Relaxed point defects in NbTeRb3S3 (Pmc21)

Each is one defect in a periodic cell, named by the atoms that it adds and removes. Nearby atoms may have rearranged, and its site needn't be the most stable one. Unless it was free, the lattice is the bulk crystal's, which may come from another functional.

One Nb vacancy (Nb15Rb48S48Te16, net moment 1 μB), relaxed in r2SCAN+rVV10:
127
Lattice="0 9.9077 -9.7873 0 0 -19.5746 -22.613 0 0" pbc="T T T"
Rb -3.72 9.61 -28.989
Rb -8.207 9.53 -28.898
Rb -14.441 9.511 -28.783
Rb -18.93 9.59 -28.735
Te -2.352 7.826 -26.264
S -9.393 7.913 -26.098
S -13.153 7.92 -26.038
Te -20.564 7.972 -25.979
Rb -6.021 6.643 -25.903
Rb -16.535 6.667 -25.76
Rb -0.52 8.671 -23.217
Rb -11.297 8.158 -23.035
S -7.832 6.897 -22.879
S -4.062 6.949 -22.856
S -18.387 6.813 -22.792
Te -22.482 5.359 -22.659
S -14.667 7.02 -22.714
S -11.288 4.898 -22.474
Nb -5.967 7.575 -21.773
Nb -16.595 7.559 -21.624
S -6.015 9.858 -21.629
Te -2.269 2.172 -21.46
S -16.712 9.838 -21.417
S -9.394 2.011 -21.189
S -13.154 1.994 -21.145
Te -20.431 2.118 -21.087
Rb -5.977 3.286 -21.012
Rb -16.617 3.242 -20.875
Rb -9.084 5.37 -20.073
Rb -13.501 5.314 -20.024
Rb -2.671 5.629 -19.989
Rb -19.803 5.556 -19.9
Te -22.33 8.271 -19.818
S -5.964 6.707 -19.657
S -16.589 6.637 -19.527
S -11.306 8.175 -19.497
Rb -3.894 9.557 -19.197
Rb -8.203 9.522 -19.09
Rb -14.439 9.492 -18.982
Rb -18.923 9.613 -18.866
Rb -0.342 1.743 -18.45
Rb -11.317 1.74 -18.148
S -7.78 3.04 -17.98
S -3.999 3 -17.93
S -14.723 2.901 -17.839
S -18.46 3.053 -17.792
S -11.28 4.994 -17.574
Te -22.541 6.852 -17.479
Nb -11.288 7.268 -17.392
Nb -5.918 2.347 -16.879
S -5.963 0.066 -16.767
Nb -16.611 2.306 -16.712
S -16.698 0.026 -16.554
Te -2.62 7.596 -16.59
S -13.151 7.9 -16.251
S -9.401 7.906 -16.297
Te -20.084 7.421 -16.224
Rb -6.119 6.599 -16.112
Rb -16.482 6.606 -16.007
Te -22.531 1.879 -15.074
Rb -9.089 4.526 -15.149
Rb -13.487 4.557 -15.12
Rb -2.834 4.4 -14.948
Rb -19.674 4.24 -14.797
S -5.97 3.168 -14.74
S -11.313 1.722 -14.607
S -16.539 3.159 -14.582
Rb -3.86 0.334 -14.31
Rb -8.205 0.39 -14.241
Rb -14.437 0.372 -14.078
Rb -18.902 0.268 -14.016
Rb -0.295 8.489 -13.816
Rb -11.303 8.153 -13.242
S -18.364 6.795 -12.981
S -7.881 6.936 -13.013
S -4.133 6.884 -13.025
S -14.65 7.011 -12.9
S -11.293 4.888 -12.667
Te -22.551 5.33 -12.704
Nb -0.071 2.773 -12.631
Nb -11.289 2.616 -12.494
Nb -5.988 7.579 -11.924
Nb -16.58 7.565 -11.822
S -5.953 9.865 -11.797
S -16.714 9.847 -11.66
Te -2.411 2.101 -11.65
S -9.389 1.991 -11.413
Te -20.632 1.913 -11.29
S -13.146 1.972 -11.349
Rb -6.048 3.277 -11.201
Rb -16.502 3.212 -11.059
Rb -13.496 5.321 -10.209
Rb -9.093 5.361 -10.247
Rb -19.804 5.45 -10.219
Rb -2.757 5.526 -10.2
Te -22.565 8.324 -10.149
S -5.975 6.715 -9.801
S -16.601 6.672 -9.71
S -11.316 8.175 -9.712
Rb -0.765 1.359 -8.539
Rb -11.303 1.739 -8.342
S -4.048 2.939 -8.173
S -18.362 3.061 -8.154
S -7.813 2.991 -8.149
S -14.646 2.879 -8.016
Te -22.546 4.679 -8.024
S -11.288 5.005 -7.769
Nb -0.04 7.242 -7.778
Nb -11.29 7.279 -7.602
Nb -5.936 2.32 -7.052
S -5.986 0.043 -6.893
Nb -16.584 2.33 -6.949
S -16.675 0.052 -6.74
Rb -19.79 4.522 -5.421
Rb -9.072 4.524 -5.373
Te -22.313 1.798 -5.285
Rb -2.673 4.417 -5.341
Rb -13.505 4.577 -5.324
S -5.91 3.203 -4.94
S -16.623 3.255 -4.853
S -11.304 1.715 -4.813
Rb -3.783 0.241 -4.481
Rb -8.194 0.386 -4.394
Rb -18.934 0.243 -4.285
Rb -14.436 0.393 -4.297
Nb -22.537 2.806 -2.896
Nb -11.289 2.627 -2.71
